Relaxed structures from a DFT study of Mn on Ga's site at the P core of the 30° Shockley partial in GaP (F-43m)

They can include metastable forms and reference structures, such as a clean host or a free molecule. Learned potentials proposed many of the starting structures, and made any amorphous part.

The defect in the dipole's cell (Ga287MnP288, net moment 4 μB), relaxed in r2SCAN:
576
Lattice="20.6184 -18.908 0.9328 19.5518 18.908 -0.8187 0 0 15.4207" pbc="T T T"
P 12.016 9.042 -0.343
Ga 27.619 9.83 -0.276
P 16.532 5.898 -0.174
Ga 25.435 6.677 -0.195
P 18.738 9.035 -0.157
P 25.409 9.032 -0.2
Ga 14.259 9.82 -0.225
Ga 20.965 9.817 -0.151
P 14.286 12.188 -0.203
P 21.069 2.744 -0.063
Ga 16.597 3.541 -0.108
Ga 23.282 3.533 -0.088
P 23.22 5.89 -0.142
Ga 18.763 6.676 -0.142
P 20.968 12.176 -0.119
Ga 16.527 12.969 -0.129
Ga 23.189 12.96 -0.146
P 23.211 15.319 -0.075
P 16.592 15.331 -0.049
Ga 18.835 16.135 -0.022
P 12.473 -0.443 0.141
Ga 14.629 0.395 0.054
Ga 21.181 0.385 0.051
Ga 25.833 -2.744 0.236
Ga 12.497 -2.81 0.277
P 28.164 -6.677 0.391
Ga 10.318 -6.059 0.449
P 30.422 -3.457 0.393
Ga 30.4 -5.851 0.483
P 10.348 -3.745 0.455
P 8.07 -6.738 0.57
Ga 5.864 -2.79 0.686
Ga 32.69 -2.738 0.811
P 5.907 -0.414 0.821
Ga 3.759 0.426 0.926
P 39.642 -0.406 1.056
Ga 37.442 0.404 1.11
P 32.908 -0.379 1.194
P 4.059 2.771 1.153
Ga 6.328 3.543 1.219
P 6.384 5.903 1.319
Ga 33.193 3.625 1.427
P 33.203 5.965 1.472
Ga 8.636 6.658 1.501
P 9.215 -0.603 1.614
P 10.986 2.695 1.625
P 30.972 2.914 1.622
Ga 28.755 6.733 1.611
P 28.742 9.077 1.632
Ga 10.891 9.849 1.559
Ga 13.213 3.529 1.734
P 13.162 5.891 1.659
P 26.556 5.908 1.726
Ga 15.399 6.677 1.739
P 15.386 9.04 1.716
Ga 24.298 9.813 1.736
P 17.722 2.749 1.843
P 24.402 2.75 1.845
Ga 26.602 3.551 1.777
P 19.882 5.89 1.794
Ga 22.104 6.673 1.785
P 22.077 9.031 1.773
Ga 17.621 9.82 1.768
P 17.636 12.183 1.8
P 24.294 12.17 1.764
Ga 19.867 12.97 1.819
P 28.921 -0.395 1.947
Ga 24.535 0.391 1.947
Ga 19.945 3.532 1.853
P 19.918 15.331 1.898
Ga 22.145 16.131 1.881
P 15.651 -0.401 2.035
P 22.326 -0.401 1.98
Ga 11.307 0.372 1.994
Ga 17.862 0.394 1.994
Ga 30.977 0.638 2.032
P 18.017 -16.139 2.112
Ga 20.242 -15.327 2.084
P 20.229 -3.528 2.119
Ga 15.783 -2.761 2.133
Ga 22.457 -2.761 2.111
P 20.303 -12.973 2.156
Ga 15.872 -12.172 2.214
Ga 22.543 -12.179 2.191
P 22.578 -9.845 2.232
Ga 18.084 -9.055 2.183
P 18.076 -6.688 2.185
P 24.776 -6.696 2.218
Ga 20.304 -5.89 2.154
P 13.575 -3.562 2.222
P 26.98 -3.538 2.206
P 15.854 -9.82 2.252
Ga 24.781 -9.07 2.266
Ga 13.618 -5.923 2.261
Ga 27.005 -5.909 2.292
Ga 9.192 -2.891 2.307
Ga 29.215 -2.74 2.26
P 29.28 -9.869 2.393
Ga 11.418 -9.072 2.369
P 11.406 -6.723 2.398
P 31.532 -6.675 2.445
Ga 6.957 -5.961 2.51
Ga 33.783 -5.924 2.648
P 6.975 -3.61 2.56
Ga 7.215 0.39 2.628
P 33.838 -3.557 2.726
Ga 36.104 -2.781 2.819
P 2.732 -0.409 2.859
Ga 0.535 0.408 2.913
P 36.33 -0.418 3.019
Ga 34.153 0.397 3.095
P 7.501 2.707 3.134
P 34.261 2.771 3.316
Ga 32.099 6.728 3.42
Ga 9.779 3.443 3.478
Ga 29.858 3.702 3.549
P 9.775 5.832 3.46
P 29.858 6.02 3.54
P 12.017 9.04 3.514
Ga 12.012 6.659 3.562
Ga 14.257 9.824 3.632
Ga 27.63 9.836 3.577
P 14.35 2.741 3.704
P 27.71 2.77 3.707
P 16.527 5.89 3.683
P 23.226 5.893 3.711
Ga 18.759 6.673 3.714
Ga 25.44 6.687 3.659
P 18.74 9.034 3.698
P 25.414 9.042 3.654
Ga 20.967 9.819 3.704
P 14.278 12.194 3.657
P 20.979 12.181 3.735
Ga 16.52 12.969 3.729
Ga 23.204 12.97 3.708
P 21.072 2.746 3.79
Ga 16.587 3.53 3.751
Ga 23.283 3.535 3.766
P 16.574 15.332 3.815
P 23.257 15.333 3.777
Ga 18.815 16.131 3.837
P 19.001 -0.393 3.917
P 25.608 -0.409 3.914
Ga 14.476 0.39 3.933
Ga 21.209 0.389 3.896
Ga 27.786 0.401 3.855
P 21.335 -16.137 4.006
Ga 23.579 -15.347 4.028
Ga 19.114 -2.751 4.031
P 12.232 -0.419 4.039
Ga 16.925 -15.334 4.057
P 16.968 -12.975 4.127
P 23.649 -12.998 4.113
Ga 19.196 -12.183 4.09
P 19.206 -9.826 4.118
Ga 21.453 -9.064 4.12
P 21.41 -6.694 4.102
Ga 16.963 -5.911 4.108
Ga 23.639 -5.919 4.129
P 23.588 -3.553 4.063
P 16.903 -3.549 4.058
Ga 12.443 -2.773 4.136
Ga 25.814 -2.766 4.099
Ga 25.884 -12.204 4.174
P 25.935 -9.838 4.199
Ga 14.753 -9.05 4.185
P 14.741 -6.695 4.175
P 28.169 -6.676 4.247
P 12.538 -9.841 4.269
Ga 28.166 -9.058 4.303
Ga 10.262 -5.902 4.313
Ga 30.407 -5.861 4.34
P 10.223 -3.511 4.325
P 30.435 -3.467 4.254
P 8.061 -6.719 4.425
Ga 5.937 -2.792 4.535
P 6.189 -0.427 4.631
Ga 32.715 -2.76 4.651
Ga 3.942 0.392 4.75
P 39.575 -0.408 4.925
Ga 30.965 0.636 4.931
P 33.018 -0.411 5.009
Ga 37.378 0.407 4.991
P 4.095 2.749 5.004
Ga 6.35 3.528 5.061
P 6.399 5.892 5.165
Ga 33.201 3.623 5.267
P 33.208 5.965 5.329
P 30.984 2.899 5.427
Ga 8.646 6.656 5.351
Ga 10.899 9.852 5.419
P 10.945 2.671 5.505
P 13.151 5.874 5.519
Ga 28.748 6.741 5.492
P 28.737 9.082 5.495
Ga 13.194 3.505 5.599
Ga 26.589 3.554 5.628
P 19.884 5.89 5.648
P 26.55 5.911 5.583
Ga 15.392 6.668 5.594
Ga 22.105 6.671 5.639
P 15.384 9.033 5.569
P 22.076 9.029 5.628
Ga 17.62 9.816 5.622
Ga 24.295 9.809 5.592
P 24.288 12.164 5.625
P 24.391 2.747 5.701
P 17.727 2.751 5.696
Ga 19.949 3.531 5.707
P 17.638 12.179 5.651
Ga 19.869 12.968 5.669
P 19.923 15.33 5.742
Ga 22.151 16.134 5.721
P 15.672 -0.406 5.832
P 22.3 -0.409 5.849
P 29.02 -0.366 5.761
Ga 17.875 0.395 5.818
Ga 24.498 0.387 5.827
Ga 20.232 -15.335 5.943
P 18.001 -16.137 5.974
P 20.295 -12.977 6.016
Ga 22.531 -12.19 6.03
P 18.068 -6.686 6.046
Ga 20.296 -5.911 6.023
P 13.577 -3.566 6.044
P 20.229 -3.547 5.97
Ga 15.783 -2.765 5.973
Ga 22.451 -2.768 5.972
Ga 11.179 0.364 6.044
Ga 15.877 -12.172 6.07
P 15.871 -9.82 6.102
P 22.552 -9.831 6.069
Ga 24.789 -9.056 6.105
Ga 18.1 -9.046 6.051
P 24.782 -6.688 6.077
Ga 13.621 -5.925 6.101
Ga 27.019 -5.901 6.148
P 26.989 -3.528 6.061
Ga 29.228 -2.717 6.108
Ga 11.415 -9.076 6.194
P 11.408 -6.729 6.189
P 29.291 -9.871 6.252
P 31.531 -6.674 6.306
Ga 6.951 -5.973 6.377
Ga 9.159 -2.89 6.375
Ga 33.778 -5.911 6.511
P 6.951 -3.627 6.455
P 33.821 -3.54 6.602
P 2.76 -0.406 6.647
Ga 36.085 -2.766 6.683
Ga 0.558 0.407 6.718
Ga 7.085 0.406 6.684
P 36.242 -0.398 6.901
Ga 34.034 0.438 7.026
P 7.466 2.733 7.012
P 9.158 -0.598 7.062
P 34.233 2.794 7.186
Ga 9.759 3.461 7.348
P 9.77 5.843 7.319
Ga 32.091 6.734 7.278
Ga 29.873 3.605 7.404
P 29.872 5.958 7.386
Ga 12.012 6.663 7.419
P 12.023 9.041 7.369
Ga 27.615 9.83 7.434
P 16.532 5.899 7.537
Ga 25.433 6.676 7.52
P 25.406 9.031 7.511
Ga 14.262 9.824 7.485
P 14.285 12.192 7.507
P 14.374 2.741 7.558
P 21.067 2.741 7.648
P 27.698 2.776 7.552
Ga 16.597 3.543 7.603
Ga 23.28 3.531 7.626
P 23.219 5.888 7.569
Ga 18.763 6.676 7.569
P 18.738 9.035 7.554
Ga 20.965 9.816 7.56
P 20.968 12.176 7.591
Ga 16.527 12.972 7.579
Ga 23.189 12.959 7.565
P 23.211 15.318 7.636
P 25.652 -0.4 7.744
Ga 27.85 0.426 7.665
P 16.589 15.334 7.659
Ga 18.832 16.136 7.686
P 18.965 -0.401 7.777
Ga 14.629 0.395 7.766
Ga 21.179 0.382 7.762
P 21.342 -16.139 7.852
Ga 16.909 -15.335 7.92
Ga 23.585 -15.345 7.864
P 16.886 -3.545 7.915
P 23.592 -3.549 7.918
Ga 19.104 -2.761 7.885
P 12.473 -0.443 7.852
P 16.963 -12.976 7.987
P 23.647 -12.987 7.952
Ga 19.192 -12.189 7.955
Ga 25.891 -12.214 8.019
P 19.203 -9.83 7.982
P 25.921 -9.844 8.043
Ga 21.436 -9.052 7.984
Ga 14.754 -9.047 8.038
P 14.726 -6.689 8.032
P 21.414 -6.689 7.965
Ga 16.95 -5.907 7.973
Ga 23.645 -5.914 7.991
Ga 12.496 -2.809 7.988
Ga 25.819 -2.758 7.951
P 12.527 -9.82 8.12
P 28.167 -6.678 8.104
P 30.424 -3.459 8.111
Ga 28.16 -9.06 8.15
Ga 10.317 -6.059 8.16
Ga 30.403 -5.851 8.197
P 10.347 -3.745 8.166
P 8.069 -6.738 8.28
Ga 5.864 -2.793 8.397
Ga 32.691 -2.706 8.53
P 5.908 -0.417 8.531
Ga 3.76 0.419 8.633
P 39.629 -0.404 8.758
Ga 37.425 0.404 8.813
P 32.859 -0.355 8.919
P 4.064 2.763 8.861
Ga 6.332 3.539 8.928
P 6.389 5.9 9.029
Ga 33.163 3.615 9.149
P 33.202 5.959 9.184
Ga 8.641 6.657 9.211
P 9.215 -0.604 9.325
P 10.987 2.695 9.337
P 30.953 2.888 9.323
Ga 28.754 6.733 9.325
P 28.739 9.076 9.34
Ga 10.898 9.853 9.27
Ga 13.214 3.529 9.445
P 13.163 5.891 9.371
P 26.556 5.904 9.437
Ga 15.4 6.679 9.45
P 15.386 9.042 9.427
Ga 24.297 9.813 9.448
Ga 26.605 3.544 9.5
P 19.883 5.89 9.505
Ga 22.105 6.672 9.497
P 22.077 9.031 9.484
Ga 17.621 9.822 9.479
P 17.635 12.184 9.509
P 24.294 12.169 9.475
Ga 19.866 12.971 9.529
P 28.886 -0.395 9.614
P 17.723 2.75 9.553
P 24.401 2.746 9.557
Ga 19.946 3.531 9.565
P 19.916 15.332 9.606
Ga 22.144 16.132 9.591
P 15.653 -0.401 9.746
P 22.32 -0.407 9.692
Ga 11.307 0.372 9.706
Ga 17.863 0.395 9.704
Ga 24.526 0.386 9.663
P 18.009 -16.139 9.824
Ga 20.238 -15.338 9.795
P 20.232 -3.546 9.821
Ga 15.782 -2.761 9.845
Ga 22.455 -2.767 9.828
P 20.298 -12.981 9.873
Ga 15.87 -12.175 9.931
Ga 22.534 -12.197 9.885
P 22.551 -9.837 9.904
Ga 18.098 -9.046 9.92
P 18.069 -6.686 9.899
P 24.775 -6.696 9.936
Ga 20.297 -5.909 9.892
P 13.574 -3.561 9.932
P 26.97 -3.543 9.917
Ga 30.938 0.629 9.946
P 15.869 -9.822 9.954
Ga 24.787 -9.062 9.96
Ga 13.617 -5.921 9.973
Ga 27.009 -5.909 10.005
Ga 9.191 -2.892 10.018
Ga 29.197 -2.72 9.96
P 29.289 -9.869 10.102
Ga 11.414 -9.072 10.077
P 11.405 -6.724 10.107
P 31.534 -6.672 10.157
Ga 6.957 -5.962 10.222
P 6.975 -3.611 10.272
Ga 7.214 0.39 10.339
Ga 33.783 -5.914 10.358
P 33.838 -3.55 10.437
Ga 36.103 -2.776 10.529
P 2.728 -0.408 10.566
Ga 0.53 0.408 10.618
P 36.335 -0.417 10.727
Ga 34.147 0.371 10.816
P 7.5 2.707 10.845
P 34.25 2.758 11.027
Ga 32.096 6.728 11.132
Ga 9.779 3.443 11.189
P 9.775 5.833 11.172
P 29.857 6.021 11.25
P 12.017 9.041 11.225
Ga 29.881 3.7 11.262
Ga 12.012 6.66 11.274
Ga 14.257 9.825 11.342
Ga 27.63 9.834 11.288
P 14.351 2.741 11.415
P 27.726 2.757 11.415
P 16.527 5.89 11.393
P 23.228 5.892 11.423
Ga 18.759 6.673 11.425
Ga 25.443 6.685 11.371
P 18.74 9.034 11.408
P 25.415 9.041 11.365
Ga 20.967 9.82 11.415
P 14.278 12.194 11.365
P 20.978 12.182 11.445
Ga 16.52 12.971 11.44
Ga 23.203 12.971 11.419
P 21.075 2.746 11.502
Ga 16.587 3.53 11.461
Ga 23.287 3.533 11.479
P 16.575 15.333 11.525
P 23.255 15.335 11.488
Ga 18.815 16.133 11.547
P 19.005 -0.394 11.623
P 25.607 -0.408 11.626
Ga 14.477 0.39 11.644
Ga 21.214 0.388 11.612
Ga 27.797 0.376 11.557
P 21.333 -16.138 11.716
Ga 23.577 -15.346 11.724
Ga 19.115 -2.751 11.737
Ga 16.908 -15.338 11.77
P 16.965 -12.978 11.841
P 23.647 -12.997 11.807
Ga 19.193 -12.185 11.814
P 19.204 -9.827 11.844
Ga 21.45 -9.064 11.845
P 21.408 -6.694 11.827
Ga 16.963 -5.91 11.835
P 23.585 -3.554 11.777
P 16.904 -3.549 11.768
Ga 12.443 -2.773 11.848
Ga 25.81 -2.763 11.812
P 12.233 -0.419 11.75
Ga 25.884 -12.202 11.877
P 25.933 -9.836 11.892
Ga 14.752 -9.049 11.889
P 14.741 -6.695 11.883
Ga 23.637 -5.919 11.853
P 12.538 -9.841 11.971
Ga 28.166 -9.054 12
P 28.171 -6.672 11.958
Ga 10.262 -5.902 12.024
Ga 30.407 -5.842 12.047
P 10.223 -3.51 12.036
P 30.439 -3.449 11.954
P 8.062 -6.72 12.136
Ga 5.935 -2.79 12.246
P 6.185 -0.424 12.341
Ga 32.728 -2.739 12.368
Ga 31.008 0.625 12.439
Ga 3.937 0.399 12.458
P 39.581 -0.408 12.635
Ga 37.386 0.406 12.697
P 4.089 2.758 12.71
P 33.059 -0.415 12.761
Ga 6.345 3.533 12.769
P 6.393 5.897 12.874
Ga 33.188 3.619 12.976
P 33.208 5.962 13.037
P 30.993 2.87 13.135
Ga 8.64 6.659 13.059
Ga 10.891 9.855 13.125
P 10.944 2.671 13.216
P 13.15 5.874 13.23
Ga 28.753 6.739 13.201
P 28.741 9.081 13.206
Ga 13.193 3.505 13.31
Ga 26.605 3.548 13.328
P 26.555 5.908 13.293
Ga 15.391 6.668 13.305
Ga 22.106 6.672 13.348
P 15.382 9.033 13.279
P 22.076 9.029 13.338
Ga 17.619 9.816 13.332
Ga 24.296 9.809 13.302
P 24.288 12.164 13.335
P 17.728 2.749 13.405
P 24.402 2.749 13.414
Ga 19.95 3.532 13.417
P 19.884 5.89 13.358
P 17.638 12.179 13.362
Ga 19.869 12.969 13.38
Ga 22.151 16.137 13.432
P 15.673 -0.406 13.542
P 29.073 -0.343 13.457
Ga 17.877 0.393 13.527
Ga 24.516 0.39 13.543
P 19.923 15.331 13.453
P 22.313 -0.402 13.566
P 18.001 -16.138 13.682
Ga 20.229 -15.326 13.653
P 20.297 -12.973 13.733
Ga 22.536 -12.174 13.725
P 22.569 -9.843 13.742
P 20.227 -3.528 13.673
Ga 15.785 -2.765 13.685
Ga 22.454 -2.762 13.688
Ga 15.873 -12.171 13.784
P 15.855 -9.819 13.803
Ga 18.085 -9.054 13.788
Ga 24.775 -9.064 13.799
P 18.075 -6.688 13.759
P 24.78 -6.689 13.793
Ga 13.622 -5.926 13.813
Ga 20.302 -5.889 13.76
P 13.579 -3.567 13.754
P 26.995 -3.524 13.767
Ga 29.227 -2.687 13.8
Ga 11.178 0.364 13.755
Ga 11.418 -9.075 13.901
P 11.409 -6.728 13.899
Ga 27.011 -5.897 13.857
P 29.282 -9.868 13.958
P 31.53 -6.669 14.012
Ga 6.951 -5.972 14.088
Ga 9.159 -2.889 14.085
Ga 33.779 -5.916 14.222
P 6.95 -3.626 14.165
P 33.83 -3.55 14.31
Ga 36.091 -2.767 14.396
P 2.762 -0.401 14.358
Ga 0.56 0.412 14.43
Ga 7.083 0.409 14.394
P 36.279 -0.403 14.623
Ga 34.08 0.43 14.713
P 7.461 2.736 14.721
P 9.156 -0.597 14.771
P 34.238 2.785 14.889
P 9.765 5.846 15.028
Ga 32.094 6.737 14.982
Ga 9.755 3.463 15.057
Ga 29.892 3.602 15.083
P 29.878 5.956 15.099
Ga 12.007 6.663 15.128
P 14.373 2.741 15.267
P 27.716 2.781 15.265
Ga 27.901 0.435 15.352
P 18.966 -0.395 15.488
P 25.693 -0.387 15.464
P 21.342 -16.135 15.562
Ga 16.907 -15.341 15.629
Ga 23.581 -15.331 15.574
P 16.888 -3.544 15.625
P 23.611 -3.528 15.629
Ga 19.106 -2.755 15.596
P 16.955 -12.991 15.696
P 23.64 -12.977 15.662
Ga 19.171 -12.173 15.665
Ga 25.881 -12.206 15.729
P 19.169 -9.842 15.693
Ga 14.751 -9.047 15.748
Mn 21.433 -9.046 15.699
P 14.728 -6.689 15.742
P 21.415 -6.646 15.672
Ga 16.955 -5.908 15.683
Ga 23.627 -5.895 15.699
P 12.525 -9.818 15.83
P 25.91 -9.838 15.752
Ga 28.147 -9.06 15.858
